Relaxed structures: amorphous SiO2/HfO2 with an oxide layer of 75% Dy and 25% Mg

Each slab has the added oxide between SiO2 below and HfO2 above. Learned potentials melted, quenched and relaxed it. DFT then relaxed only its middle, for up to 12 steps.

A slab (Dy6Hf24Mg2O107Si24), relaxed in r2SCAN:
163
Lattice="10.5 0 0 0 10.5 0 0 0 29" pbc="T T F"
O 9.89 1.242 5.236
O 2.17 0.05 5.277
O 4.675 0.869 5.302
O 7.197 1.579 5.479
O 4.207 8.718 5.638
O 5.341 3.475 5.757
Si 0.76 0.581 5.929
Si 3.661 10.243 5.906
Si 5.706 1.906 6.021
O 4.379 6.017 6.016
O 2.787 3.875 6.118
Si 8.631 1.666 6.229
Si 4.265 4.461 6.471
Si 4.683 7.5 6.628
O 0.191 9.733 6.636
O 8.65 3.185 6.818
O 0.354 4.46 6.787
O 1.183 1.843 6.854
O 6.298 7.531 6.89
Si 1.56 3.396 7.066
O 8.454 5.859 7.193
Si 9.352 4.511 7.422
O 8.646 0.603 7.471
O 3.704 10.429 7.532
O 5.608 1.663 7.639
Si 7.62 7.162 7.777
O 8.622 8.437 7.774
Si 9.533 9.768 7.778
O 3.813 7.754 7.984
O 4.452 4.374 8.095
Si 4.726 0.668 8.562
O 2.054 3.38 8.611
O 9.582 4.357 9.018
Si 3.22 4.376 9.16
O 2.603 5.855 9.323
O 7.006 6.898 9.257
Si 3.104 7.362 9.326
O 10.194 9.537 9.282
O 3.949 1.577 9.619
O 1.937 8.357 9.627
O 5.368 10.02 9.551
O 10.277 6.833 9.987
Si 9.875 5.291 10.348
O 4.451 7.577 10.331
Si 0.408 8.384 10.269
O 3.75 3.957 10.598
Si 6.091 7.06 10.557
Si 4.96 9.244 10.937
Si 3.612 2.379 10.969
O 0.562 4.454 11.141
O 2.03 2.144 11.216
O 8.588 5.285 11.311
O 6.011 5.686 11.325
O 6.336 8.445 11.391
Si 0.808 3.007 11.797
O 0.62 8.658 11.809
O 3.821 9.642 11.912
O 9.992 2.032 11.978
O 4.568 2.122 12.189
Si 7.243 4.983 12.177
O 7.02 3.375 12.25
Si 5.872 2.476 13.118
Dy 2.156 9.218 13.434
Si 10.4 1.671 13.536
O 1.081 2.972 13.45
O 6.46 1.103 13.622
O 7.256 5.717 13.594
O 0.439 0.216 13.857
O 5.559 3.565 14.264
O 3.051 7.51 14.585
O 9.544 2.152 14.819
O 3.258 10.4 14.834
Dy 5.827 6.795 15.011
Dy 7.769 3.738 15.111
O 9.573 5.009 15.301
Mg 5.77 0.521 15.361
Dy 0.709 3.755 15.58
O 4.149 5.545 15.795
O 6.068 8.878 15.759
Si 2.938 6.597 15.899
O 8.68 8.822 15.95
Dy 9.972 0.036 16.008
Si 3.035 0.872 16.058
O 4.27 1.86 16.107
Mg 4.9 3.702 16.113
O 1.55 5.721 16.092
Dy 9.917 7.04 16.093
O 0.92 8.839 16.136
O 1.586 1.691 16.175
O 6.929 2.028 16.187
O 6.731 5.294 16.21
Hf 7.213 8.906 17.412
O 2.977 7.228 17.455
O 2.962 0.15 17.591
O 8.386 0.284 17.683
O 8.387 6.946 17.711
O 0.413 3.667 17.867
O 8.203 3.688 17.898
O 5.856 0.067 17.957
O 2.875 3.687 17.979
O 5.622 3.685 18.007
O 5.871 7.235 17.986
O 0.449 0.195 18.068
Hf 7.006 1.897 18.145
O 0.459 7.1 18.104
Hf 1.63 8.913 18.094
Hf 6.989 5.403 18.239
Hf 1.716 1.951 18.361
Hf 1.739 5.4 18.358
Hf 4.488 0.083 19.432
O 3.197 8.894 19.413
O 8.381 8.89 19.423
Hf 9.474 0.108 19.499
Hf 4.324 3.653 19.506
Hf 9.52 3.656 19.474
Hf 9.479 7.194 19.527
Hf 4.506 7.276 19.457
O 3.223 1.799 19.642
O 3.239 5.58 19.617
O 8.447 1.882 19.693
O 8.44 5.425 19.765
O 5.698 1.907 19.896
O 0.464 1.996 19.935
O 0.488 5.306 19.937
O 5.71 5.414 19.928
O 0.434 8.909 19.895
O 5.63 8.928 20.039
O 4.542 0.165 21.606
O 9.792 0.162 21.6
O 4.551 3.658 21.605
O 9.802 3.652 21.601
O 4.544 7.167 21.609
O 9.795 7.162 21.602
O 1.82 0.163 21.8
O 7.069 0.161 21.802
O 1.829 3.659 21.794
O 7.078 3.66 21.793
O 1.822 7.162 21.801
O 7.07 7.163 21.803
Hf 0.707 1.911 22.086
Hf 5.957 1.912 22.089
Hf 0.713 5.407 22.084
Hf 5.962 5.409 22.09
Hf 0.707 8.912 22.087
Hf 5.955 8.913 22.094
Hf 3.29 0.163 23.19
Hf 8.543 0.16 23.187
Hf 3.294 3.66 23.188
Hf 8.546 3.657 23.185
Hf 3.293 7.162 23.191
Hf 8.545 7.16 23.187
O 2.143 1.915 23.615
O 4.585 1.912 23.563
O 7.395 1.913 23.614
O 9.836 1.907 23.559
O 2.149 5.409 23.614
O 4.589 5.411 23.559
O 7.401 5.408 23.614
O 9.84 5.406 23.553
O 2.143 8.912 23.614
O 4.584 8.917 23.567
O 7.396 8.911 23.617
O 9.836 8.912 23.557

A slab (Dy6Hf24Mg2O107Si24), relaxed in r2SCAN:
163
Lattice="10.5 0 0 0 10.5 0 0 0 29" pbc="T T F"
O 2.688 8.373 5.294
O 5.634 8.903 5.333
O 8.114 7.74 5.391
O 8.917 5.226 5.626
O 0.233 7.231 5.615
O 9.83 2.774 5.838
O 7.098 3.295 6.042
O 2.514 5.866 5.964
Si 4.132 8.754 5.996
O 1.936 1.716 6.114
Si 9.237 6.753 6.054
Si 1.753 7.309 6.141
Si 7.04 8.724 6.138
O 4.581 2.198 6.303
Si 8.638 3.799 6.339
O 4.945 4.82 6.284
O 7.721 10.191 6.357
O 3.812 10.216 6.603
O 10.269 0.332 6.71
Si 0.407 1.832 6.665
Si 5.612 3.394 6.707
Si 3.354 1.25 6.815
Si 3.883 5.871 6.859
O 4.424 7.41 6.884
Si 8.854 0.055 7.469
O 9.16 6.843 7.677
O 6.888 8.104 7.659
O 1.863 7.658 7.761
O 8.757 3.938 7.966
O 0.353 2.418 8.204
O 8.46 1.379 8.319
O 5.71 3.415 8.312
O 3.043 1.366 8.383
O 3.432 5.638 8.414
Si 8.254 7.881 8.531
O 9.001 9.326 8.514
Si 9.342 2.672 8.797
Si 2.546 6.866 9.039
O 3.539 7.896 9.795
Si 3.452 1.845 9.878
Si 5.725 3.671 9.901
O 7.793 7.32 9.939
O 1.418 6.335 10.055
O 4.121 3.317 10.188
O 6.636 4.993 10.16
O 4.619 0.787 10.298
O 9.337 2.692 10.396
O 9.461 5.596 10.697
O 5.816 8.93 10.747
O 2.135 1.609 10.781
Si 7.844 5.951 10.815
O 6.463 2.588 10.893
Si 4.45 8.054 11.089
O 10.302 8.156 11.075
Si 0.234 6.54 11.173
O 9.335 0.156 11.422
Si 5.179 10.288 11.382
Si 9.444 1.755 11.699
O 4.481 6.751 11.992
O 3.91 9.395 12.002
Si 10.145 9.383 12.102
Si 1.659 1.258 12.29
O 7.519 6.156 12.345
Si 6.63 2.151 12.426
O 1.124 10.114 12.401
O 6.099 0.545 12.515
O 0.282 2.095 12.532
O 8.25 2.175 12.726
O 0.717 6.301 12.666
O 2.753 1.284 13.401
O 9.495 8.914 13.519
Mg 2.739 9.711 13.558
O 6.104 2.974 13.653
Si 4.631 6.777 13.653
O 5.871 7.801 13.976
Dy 8.027 7.105 14.156
O 3.256 7.523 14.232
O 4.681 5.323 14.265
O 9.282 5.447 14.848
Dy 0.92 6.394 14.824
Dy 8.299 3.462 14.95
O 4.035 10.04 14.911
Dy 6.13 10.022 14.912
Dy 4.743 3.479 15.328
O 8.741 1.365 15.621
O 1.394 8.607 15.7
O 7.891 8.77 15.727
Dy 9.765 9.987 15.695
O 2.02 4.873 15.78
O 6.087 1.474 16.014
O 6.63 4.372 16.024
Hf 3.538 8.545 16.044
O 5.452 8.584 16.616
O 3.504 2.955 17.405
O 0.373 6.548 17.356
Hf 7.424 1.459 17.493
O 8.632 3.294 17.465
O 3.038 6.951 17.515
O 0.58 10.496 17.484
O 3.135 10.025 17.614
O 8.567 10.142 17.637
O 0.884 3.097 17.707
Hf 1.712 5.032 17.696
O 7.98 6.67 17.749
Mg 1.444 8.402 17.78
Hf 7.146 8.602 17.819
Hf 7.186 4.763 17.913
Hf 1.942 1.396 18.041
O 6.184 0.029 18.402
O 6.265 2.872 18.529
O 5.379 5.217 18.638
Hf 4.448 3.322 19.103
Hf 9.64 6.692 19.085
Hf 9.872 3.166 19.172
Hf 4.164 6.757 19.188
O 5.574 8.152 19.151
Hf 4.448 9.955 19.17
Hf 9.837 10.226 19.225
O 0.315 4.987 19.331
O 0.258 8.407 19.265
O 3.43 1.407 19.547
O 8.516 1.472 19.529
O 3.038 4.906 19.512
O 0.63 1.412 19.58
O 8.336 4.845 19.638
O 8.297 8.482 19.624
O 3.071 8.443 19.706
O 4.283 3.18 21.278
O 9.534 3.172 21.28
O 4.289 6.672 21.278
O 9.538 6.675 21.277
O 4.288 10.17 21.28
O 9.537 10.172 21.279
O 1.758 3.173 21.475
O 7.008 3.173 21.474
O 1.764 6.675 21.469
O 7.013 6.674 21.477
O 1.761 10.174 21.475
O 7.011 10.172 21.471
Hf 2.874 1.424 21.764
Hf 8.125 1.423 21.764
Hf 2.877 4.924 21.762
Hf 8.125 4.923 21.763
Hf 2.88 8.424 21.764
Hf 8.129 8.424 21.765
Hf 0.288 3.172 22.864
Hf 5.537 3.174 22.861
Hf 0.295 6.673 22.859
Hf 5.542 6.673 22.863
Hf 0.292 10.171 22.863
Hf 5.545 10.171 22.862
O 4.248 1.429 23.233
O 9.497 1.424 23.237
O 4.245 4.926 23.238
O 9.498 4.926 23.234
O 4.253 8.422 23.238
O 9.504 8.425 23.237
O 1.438 1.422 23.291
O 6.688 1.422 23.287
O 1.438 4.924 23.285
O 6.687 4.922 23.288
O 1.444 8.422 23.287
O 6.694 8.425 23.289

A slab (Dy6Hf24Mg2O107Si24), relaxed in r2SCAN:
163
Lattice="10.5 0 0 0 10.5 0 0 0 29" pbc="T T F"
O 8.064 9.692 5.231
O 6.904 7.275 5.473
O 8.141 2.042 5.673
O 1.685 6.778 5.742
O 9.667 7.594 5.747
O 1.143 9.414 5.736
O 4.306 6.373 5.869
Si 8.178 8.204 5.936
O 1.596 1.596 6.05
O 2.412 4.269 6.11
Si 8.206 0.493 6.226
Si 0.683 7.931 6.27
O 10.346 3.455 6.425
Si 2.838 5.842 6.396
Si 5.647 7.048 6.525
Si 0.858 0.258 6.618
O 9.749 0.4 6.74
Si 1.409 3.101 6.683
Si 8.802 3.103 6.749
O 8.108 4.556 6.924
O 6.993 0.261 7.321
O 5.395 8.51 7.254
O 7.948 8.412 7.557
O 6.148 6.028 7.673
O 0.767 7.976 7.901
O 2.857 6.079 7.99
Si 6.639 9.309 7.989
O 8.52 2.298 8.146
O 1.36 10.481 8.141
Si 7.375 5.182 8.241
O 1.627 2.932 8.27
O 8.603 6.002 8.94
Si 0.899 9.18 8.991
O 6.852 3.969 9.175
Si 2.455 5.782 9.503
O 6.331 9.377 9.539
Si 8.095 2.917 9.577
Si 2.447 2.953 9.642
O 0.814 5.635 9.586
O 3.213 4.391 9.803
O 3.611 1.967 10.012
Si 9.732 5.413 9.952
O 2.148 9.269 10.045
O 10.25 8.699 10.143
O 9.294 3.863 10.183
O 7.692 1.718 10.526
O 3.174 6.792 10.527
O 1.347 3.105 10.835
Si 5.678 9.422 11.023
O 4.33 10.306 11.045
O 9.523 6.276 11.316
Si 2.743 10.127 11.28
Si 10.09 7.821 11.524
O 5.359 7.914 11.51
Dy 4.702 3.178 11.579
Si 4.361 6.649 11.669
O 1.709 0.788 11.757
O 5.109 5.271 11.754
O 6.764 10.16 11.937
Si 7.33 1.179 12.059
Si 1.658 2.345 12.232
O 0.967 7.316 12.314
O 6.249 2.212 12.591
O 9.166 8.515 12.62
O 2.719 9.257 12.645
O 8.666 1.108 12.939
O 3.042 2.744 12.987
O 3.464 6.816 13.078
O 0.491 2.893 13.211
Si 2.207 7.888 13.221
Dy 0.148 5.17 13.755
Si 8.937 8.204 14.237
Hf 9.43 2.091 14.448
O 9.183 6.619 14.528
O 9.022 4.02 14.617
O 7.409 8.509 14.702
O 1.833 7.912 14.758
O 1.873 4.806 14.973
O 9.82 9.23 15.111
O 2.96 0.276 15.264
Dy 2.381 2.651 15.432
Dy 3.508 6.3 15.404
Mg 1.198 9.821 15.443
O 0.548 1.39 15.451
O 5.607 0.31 15.58
O 5.269 5.009 15.806
O 8.375 1.312 15.917
Dy 7.613 5.346 15.906
O 4.432 8.405 15.873
Si 4.223 10.045 15.931
Hf 7.455 10.059 15.966
O 3.469 3.008 17.324
O 8.488 3.832 17.336
O 8.899 6.497 17.506
O 1.066 9.752 17.512
Dy 10.167 1.16 17.593
O 0.796 3.169 17.603
O 3.669 6.424 17.587
O 6.469 9.52 17.642
O 8.902 9.771 17.562
O 3.966 10.127 17.603
O 0.905 6.472 17.735
O 6.274 6.451 17.662
O 6.04 2.932 17.798
Hf 4.901 4.594 17.861
Hf 4.937 8.115 18.001
Hf 10.123 4.817 18.112
Hf 10.155 8.182 18.059
Mg 4.872 1.389 18.19
O 8.605 1.366 19.095
Hf 2.226 2.961 19.138
Hf 7.499 3.056 19.148
Hf 2.314 6.443 19.211
Hf 2.329 10.071 19.182
O 3.416 4.654 19.334
Hf 7.553 6.486 19.263
O 3.405 8.252 19.322
Hf 7.585 10.043 19.266
O 3.353 1.305 19.416
O 0.879 1.149 19.544
O 8.722 8.191 19.496
O 6.154 4.772 19.61
O 8.757 4.787 19.613
O 6.184 1.076 19.669
O 0.928 4.733 19.692
O 6.136 8.143 19.695
O 0.898 8.231 19.657
O 2.05 2.96 21.315
O 7.305 2.957 21.323
O 7.305 6.45 21.32
O 2.054 6.455 21.315
O 2.05 9.953 21.314
O 7.299 9.959 21.322
O 4.775 2.956 21.508
O 10.026 2.96 21.519
O 4.778 6.456 21.516
O 10.026 6.459 21.512
O 4.774 9.959 21.517
O 10.019 9.956 21.506
Hf 0.635 1.206 21.795
Hf 5.89 1.208 21.806
Hf 0.641 4.71 21.8
Hf 5.892 4.705 21.803
Hf 0.639 8.21 21.797
Hf 5.888 8.207 21.803
Hf 3.302 2.955 22.899
Hf 8.553 2.957 22.91
Hf 3.302 6.455 22.902
Hf 8.555 6.456 22.904
Hf 3.299 9.956 22.901
Hf 8.553 9.955 22.903
O 2.003 1.206 23.267
O 4.444 1.21 23.327
O 7.256 1.21 23.282
O 9.698 1.202 23.323
O 2.004 4.711 23.277
O 4.446 4.702 23.322
O 7.256 4.706 23.281
O 9.7 4.711 23.328
O 2.006 8.208 23.272
O 4.448 8.205 23.327
O 7.259 8.206 23.273
O 9.701 8.209 23.325

A slab (Dy6Hf24Mg2O107Si24), relaxed in r2SCAN:
163
Lattice="10.5 0 0 0 10.5 0 0 0 29" pbc="T T F"
O 3.106 8.949 5.406
O 0.48 10.253 5.435
O 5.95 8.423 5.557
O 4.925 0.256 5.886
O 8.492 9.428 5.994
O 8.967 1.576 6.135
Si 4.584 9.181 6.084
Si 1.683 9.349 6.129
O 7.892 6.78 6.232
Si 9.61 0.079 6.313
Si 7.364 8.308 6.401
O 0.907 7.991 6.522
O 6.48 2.259 6.649
O 8.209 4.13 6.825
O 10.202 5.732 6.944
Si 5.309 1.259 7.09
Si 8.014 2.541 7.057
Si 8.597 5.654 7.176
O 2.145 10.183 7.441
O 3.987 2.076 7.459
Si 0.682 6.831 7.6
O 4.511 8.769 7.678
O 10.131 0.107 7.871
O 2.105 6.207 7.972
O 7.072 8.589 7.984
Si 1.116 0.447 8.434
O 5.833 0.377 8.353
O 1.533 2.036 8.419
O 8.243 2.182 8.629
Si 5.747 9.278 8.623
Si 3.064 2.583 8.657
O 3.358 4.165 8.725
O 8.265 6.064 8.726
O 0.012 7.313 9.005
Si 2.675 5.5 9.292
Si 9.176 6.86 9.739
O 3.913 6.35 9.914
O 1.387 10.397 9.937
O 3.593 2.144 10.121
O 5.37 8.653 10.083
Si 8.472 2.454 10.246
O 1.361 5.083 10.196
O 8.495 8.115 10.49
O 9.886 3.264 10.6
Si 4.198 7.695 10.752
O 2.696 8.303 10.83
O 8.576 0.905 10.882
O 9.433 5.794 10.896
O 7.329 3.188 11.097
Si 0.08 4.665 11.09
Si 2.233 9.818 11.198
O 3.751 10.429 11.463
Si 3.094 2.764 11.559
O 3.351 4.31 11.814
O 1.65 2.217 11.855
Si 8.383 7.943 12.077
Si 7.95 0.453 12.313
O 6.327 0.782 12.331
O 4.702 7.384 12.288
O 7.298 6.837 12.53
O 1.327 9.873 12.525
Si 4.688 0.549 12.606
O 4.301 2.163 12.637
O 0.366 5.043 12.682
O 7.94 9.366 12.704
Mg 0.483 1.184 12.889
Dy 6.266 3.249 12.939
O 9.758 7.634 12.873
Si 5.841 6.694 13.254
O 8.921 1.14 13.427
O 5.41 5.162 13.477
Dy 2.808 5.14 13.748
Si 10.479 6.347 13.653
O 4.392 10.446 14.031
O 1.443 6.937 14.053
O 1.668 3.534 14.392
O 1.216 0.93 14.724
O 6.03 7.384 14.708
Dy 1.563 9.194 14.688
O 6.692 2.232 14.9
O 9.45 6.115 14.859
Dy 8.285 7.938 15.248
Si 1.523 2.354 15.441
Dy 8.524 1.173 15.706
Dy 5.074 1.017 15.759
O 10.059 9.206 15.751
O 3.532 5.367 15.852
Mg 4.508 7.129 15.94
O 3.283 8.767 15.936
O 6.93 10.033 15.981
O 2.918 2.37 16.322
O 0.159 2.613 16.352
Hf 3.466 4.132 17.437
O 8.348 7.935 17.45
O 8.31 2.608 17.528
O 5.185 2.722 17.521
O 1.448 7.824 17.645
O 5.088 7.978 17.642
O 4.898 0.032 17.748
O 8.664 0.02 17.748
O 1.453 4.827 17.715
O 8.459 5.151 17.693
O 5.269 5.275 17.696
O 1.493 10.405 17.686
Hf 10.121 3.93 17.83
Hf 3.164 9.067 17.915
Hf 10.285 9.114 17.873
Hf 6.724 9.267 17.944
Hf 6.776 3.908 18.115
O 3.104 2.457 19.054
Hf 1.504 6.405 19.133
Hf 1.538 1.197 19.244
Hf 8.524 1.327 19.237
Hf 4.889 1.434 19.216
O 10.36 2.437 19.168
Hf 5.038 6.594 19.233
Hf 8.478 6.584 19.186
O 10.176 7.665 19.335
O 3.248 7.656 19.386
O 6.733 2.482 19.549
O 3.33 5.168 19.485
O 6.798 7.736 19.453
O 10.231 5.15 19.626
O 6.788 10.466 19.596
O 6.794 5.179 19.714
O 3.243 10.444 19.677
O 10.277 10.405 19.671
O 1.512 1.06 21.308
O 5.013 1.06 21.312
O 8.513 1.061 21.312
O 1.514 6.312 21.318
O 5.013 6.308 21.315
O 8.516 6.312 21.314
O 1.516 3.785 21.507
O 5.015 3.781 21.509
O 8.516 3.785 21.512
O 1.516 9.033 21.51
O 5.016 9.031 21.506
O 8.514 9.033 21.509
Hf 3.266 4.898 21.797
Hf 6.766 4.897 21.797
Hf 10.266 4.9 21.799
Hf 3.267 10.146 21.792
Hf 6.766 10.148 21.795
Hf 10.264 10.148 21.793
Hf 1.515 2.31 22.894
Hf 5.015 2.309 22.898
Hf 8.515 2.309 22.898
Hf 1.514 7.562 22.902
Hf 5.015 7.56 22.899
Hf 8.514 7.561 22.899
O 3.265 1.014 23.263
O 6.766 1.014 23.269
O 10.265 1.015 23.265
O 3.265 3.456 23.322
O 6.764 3.455 23.324
O 10.268 3.455 23.322
O 3.267 6.265 23.271
O 6.765 6.265 23.268
O 10.264 6.266 23.273
O 3.266 8.707 23.323
O 6.763 8.706 23.323
O 10.264 8.708 23.322

A slab (Dy6Hf24Mg2O107Si24), relaxed in r2SCAN:
163
Lattice="10.5 0 0 0 10.5 0 0 0 29" pbc="T T F"
O 5.563 3.87 5.243
O 8.309 4.967 5.257
O 2.836 3.386 5.477
O 0.028 6.51 5.516
O 0.514 9.245 5.632
O 0.252 3.848 5.74
O 1.137 1.319 5.935
Si 7.028 4.199 5.945
Si 9.777 5.136 5.979
O 6.629 0.207 6.137
Si 4.324 3.213 6.119
O 9.182 0.542 6.156
O 4.456 1.588 6.248
O 7.637 2.713 6.153
Si 1.472 2.885 6.213
Si 0.607 7.782 6.346
O 4.326 9.26 6.296
Si 0.201 0.11 6.467
Si 5.103 0.162 6.689
Si 7.81 1.194 6.653
O 2.194 7.564 6.665
O 6.644 5.121 7.24
Si 3.623 8.075 7.235
O 4.559 6.758 7.449
O 4.365 4.037 7.541
O 9.522 5.233 7.566
O 10.154 7.907 7.67
O 1.792 2.909 7.805
Si 5.218 5.362 8.008
O 0.399 10.289 8.089
O 5.194 0.178 8.297
O 7.838 1.337 8.254
O 3.38 8.829 8.661
Si 10.381 8.952 8.902
Si 9.541 4.993 9.126
O 10.205 2.014 9.274
Si 1.05 2.947 9.262
Si 8.6 2.243 9.35
O 8.398 3.867 9.394
Si 4.227 9.993 9.422
O 0.517 4.45 9.491
O 5.336 5.328 9.576
O 9.037 9.349 9.749
O 3.217 0.611 9.98
O 0.793 8.165 10.003
O 9.375 6.297 10.068
O 1.946 2.642 10.571
O 7.87 1.792 10.693
O 4.997 9.517 10.758
Mg 5.054 4.113 10.916
Si 0.005 7.091 10.955
Si 3.042 1.629 11.22
O 7.11 8.178 11.194
Si 8.475 9.012 11.241
O 4.326 2.487 11.69
O 0.951 6.054 11.696
Si 5.678 8.554 11.862
O 4.74 7.245 12.035
O 9.569 8.014 11.977
Si 8.216 1.428 12.211
O 8.338 10.307 12.189
O 2.539 0.8 12.546
O 5.355 4.784 12.729
O 9.589 2.078 12.78
O 7.098 2.181 13.095
Si 4.553 6.12 13.173
O 2.975 5.734 13.315
Si 1.335 5.955 13.3
O 5.952 9.164 13.338
Dy 8.529 4.097 13.758
O 0.919 7.44 13.792
Dy 5.216 2.897 13.915
O 0.423 4.751 13.921
Si 2.856 0.234 14.041
Mg 9.52 7.794 14.238
O 3.525 9.27 14.216
O 8.462 6.15 14.442
O 5.133 6.658 14.627
Dy 10.245 1.222 14.683
O 3.824 1.289 14.849
O 9.23 9.729 14.844
O 1.473 10.429 14.8
O 6.813 3.941 15.216
Hf 5.229 8.721 15.166
O 9.237 2.982 15.462
O 3.987 3.872 15.486
Dy 1.74 8.291 15.61
O 1.336 2.414 15.789
O 1.876 6.048 15.822
O 7.568 0.847 15.972
O 7.142 8.588 15.962
Dy 0.407 4.41 16.14
Si 8.196 9.855 16.084
Dy 7.446 6.216 16.321
O 10.176 7.712 16.262
Hf 3.681 5.614 16.429
O 3.837 7.744 16.35
Hf 3.115 2.396 16.578
Hf 7.504 2.747 16.747
O 8.725 4.642 17.295
O 5.592 5.397 17.315
O 4.999 9.789 17.262
O 5.585 2.136 17.483
O 2.332 4.107 17.524
O 8.985 9.858 17.542
O 1.77 9.042 17.878
Hf 10.118 8.107 18.155
O 3.171 1.302 18.288
Hf 3.913 8.338 18.315
O 3.249 6.386 18.436
O 8.419 7.044 18.432
O 8.207 2.255 18.535
Hf 5.298 0.616 18.743
O 0.435 6.366 18.735
O 0.297 1.369 18.813
O 5.473 7.515 19.135
Hf 1.726 0.166 19.21
Hf 8.928 0.622 19.249
Hf 8.965 5.274 19.2
Hf 1.891 5.046 19.293
Hf 5.319 5.582 19.299
O 7.003 10.354 19.511
O 3.699 9.758 19.742
O 0.116 4.169 19.808
O 3.739 4.342 19.85
O 7.097 4.667 19.75
O 10.472 9.482 19.774
O 1.861 0.402 21.407
O 5.366 0.4 21.406
O 8.865 0.404 21.407
O 1.87 5.653 21.42
O 5.369 5.652 21.42
O 8.872 5.657 21.426
O 1.865 3.126 21.611
O 5.368 3.125 21.608
O 8.868 3.129 21.615
O 1.87 8.373 21.604
O 5.368 8.371 21.604
O 8.869 8.375 21.612
Hf 0.118 4.244 21.908
Hf 3.618 4.241 21.9
Hf 7.118 4.243 21.905
Hf 0.12 9.491 21.888
Hf 3.619 9.489 21.886
Hf 7.117 9.489 21.89
Hf 1.865 1.651 22.995
Hf 5.366 1.651 22.993
Hf 8.865 1.651 22.996
Hf 1.871 6.906 23.002
Hf 5.369 6.904 23.003
Hf 8.871 6.908 23.008
O 0.113 0.356 23.363
O 3.616 0.358 23.358
O 7.115 0.356 23.363
O 0.116 2.797 23.429
O 3.616 2.799 23.424
O 7.115 2.798 23.427
O 0.126 5.61 23.383
O 3.621 5.609 23.375
O 7.119 5.609 23.38
O 0.123 8.054 23.422
O 3.62 8.054 23.423
O 7.117 8.053 23.424

A slab (Dy6Hf24Mg2O107Si24), relaxed in r2SCAN:
163
Lattice="10.5 0 0 0 10.5 0 0 0 29" pbc="T T F"
O 8.124 0.929 5.343
O 9.106 3.44 5.543
O 7.974 6.078 5.487
O 0.269 1.223 5.615
O 7.489 8.835 5.56
O 5.513 0.102 5.656
Si 9.298 1.867 5.981
Si 7.098 10.354 6.005
O 2.879 0.58 6.155
O 4.642 2.486 6.248
Si 7.268 7.373 6.24
Si 8.251 4.642 6.265
O 5.643 7.14 6.28
O 1.047 9.253 6.42
Si 1.318 0.357 6.535
Si 4.408 0.924 6.539
O 6.774 4.021 6.465
O 4.247 4.987 6.502
O 2.831 7.26 6.599
Si 5.257 3.793 6.934
Si 4.265 6.544 6.922
Si 1.547 7.996 7.326
O 7.22 0.104 7.616
O 9.171 1.807 7.601
O 0.276 7.023 7.608
O 9.016 5.047 7.654
O 8.074 7.434 7.674
O 4.71 0.629 8.129
O 1.049 0.831 8.072
Si 9.333 6.546 8.228
O 5.75 8.758 8.433
O 5.366 3.629 8.547
O 4.401 6.579 8.544
O 2.059 8.61 8.733
Si 6.03 10.327 8.67
Si 10.263 1.562 8.753
O 2.837 3.448 9.106
Si 5.045 7.722 9.502
O 0.183 2.873 9.612
O 9.755 0.397 9.768
Si 4.372 3.5 9.797
O 9.629 6.634 9.823
O 6.257 0.083 10.233
Si 1.615 3.503 10.242
Si 2.31 8.7 10.284
O 3.911 8.517 10.425
O 6.053 6.967 10.493
O 4.796 2.174 10.604
O 0.933 4.958 10.62
O 4.645 4.752 10.778
Si 0.337 6.41 10.906
O 1.603 7.426 11.026
O 1.583 9.994 10.965
Si 6.084 1.395 11.202
O 7.508 2.085 11.224
Si 10.443 10.427 11.165
Si 5.907 5.593 11.418
O 7.322 4.847 11.51
O 2.075 2.864 11.59
O 9.765 9.034 11.638
Dy 8.95 3.453 11.656
O 10.364 1.145 12.168
O 10.12 6.516 12.376
O 5.659 1.072 12.748
O 7.785 7.699 12.755
Si 9.339 7.953 12.764
Mg 1.581 1.623 12.92
O 5.314 6.105 12.855
O 4.815 9.139 13.018
Si 4.668 0.155 13.622
O 3.059 0.484 13.619
O 9.831 3.543 13.684
Hf 6.077 7.701 13.781
Dy 2.71 8.292 13.823
O 9.959 8.409 14.213
O 2.108 6.342 14.41
O 0.814 1.694 14.804
Si 9.792 2.321 14.839
O 8.555 1.334 14.937
Dy 0.389 5.152 15.048
O 4.444 7.785 15.083
O 5.043 0.241 15.205
O 7.222 8.72 15.197
O 6.233 6.039 15.391
Dy 3.864 5.671 15.582
O 8.943 6.348 15.567
O 2.053 9.179 15.588
Mg 6.752 1.248 15.686
Dy 2.518 0.796 15.913
O 2.154 4.139 15.955
Hf 9.072 8.46 15.978
O 9.736 3.37 16.14
O 5.827 2.914 16.244
Si 7.51 6.148 16.31
Dy 5.525 8.828 16.876
O 3.306 7.101 17.268
O 7.57 7.484 17.291
O 6.986 10.495 17.321
O 0.817 0.031 17.395
O 0.032 7.911 17.374
O 7.486 5.046 17.538
Hf 1.946 8.684 17.561
O 3.677 9.948 17.607
O 0.331 5.226 17.657
O 4.043 4.691 17.753
Hf 2.054 3.851 17.906
O 2.846 2.005 17.959
Hf 5.847 3.602 17.994
Hf 9.292 3.813 18.038
O 7.788 2.588 18.475
O 0.339 2.715 18.707
O 5.507 7.483 18.862
Hf 0.347 0.778 19.136
Hf 7.168 0.763 19.116
O 5.392 2.049 19.112
Hf 3.821 6.32 19.119
Hf 3.876 0.699 19.185
Hf 0.129 6.623 19.217
Hf 7.287 6.562 19.28
O 1.958 7.546 19.326
O 9.055 0.043 19.577
O 2.187 4.934 19.637
O 8.956 7.591 19.578
O 9.07 5.04 19.665
O 5.697 5.058 19.681
O 5.556 10.119 19.706
O 2.044 10.328 19.714
O 0.315 0.944 21.328
O 3.815 0.951 21.325
O 7.315 0.951 21.327
O 0.319 6.194 21.332
O 3.815 6.202 21.329
O 7.314 6.203 21.332
O 0.317 3.668 21.522
O 3.816 3.676 21.525
O 7.319 3.677 21.52
O 0.315 8.918 21.513
O 3.816 8.925 21.527
O 7.315 8.925 21.525
Hf 2.065 4.789 21.814
Hf 5.567 4.794 21.81
Hf 9.069 4.792 21.813
Hf 2.064 10.038 21.806
Hf 5.565 10.041 21.812
Hf 9.066 10.04 21.807
Hf 0.315 2.2 22.913
Hf 3.814 2.203 22.91
Hf 7.316 2.207 22.909
Hf 0.316 7.455 22.911
Hf 3.815 7.453 22.916
Hf 7.315 7.457 22.916
O 2.064 0.908 23.278
O 5.562 0.913 23.281
O 9.064 0.91 23.28
O 2.063 3.35 23.343
O 5.568 3.353 23.335
O 9.066 3.353 23.339
O 2.068 6.161 23.286
O 5.564 6.162 23.284
O 9.066 6.163 23.285
O 2.06 8.603 23.337
O 5.566 8.604 23.344
O 9.069 8.605 23.336
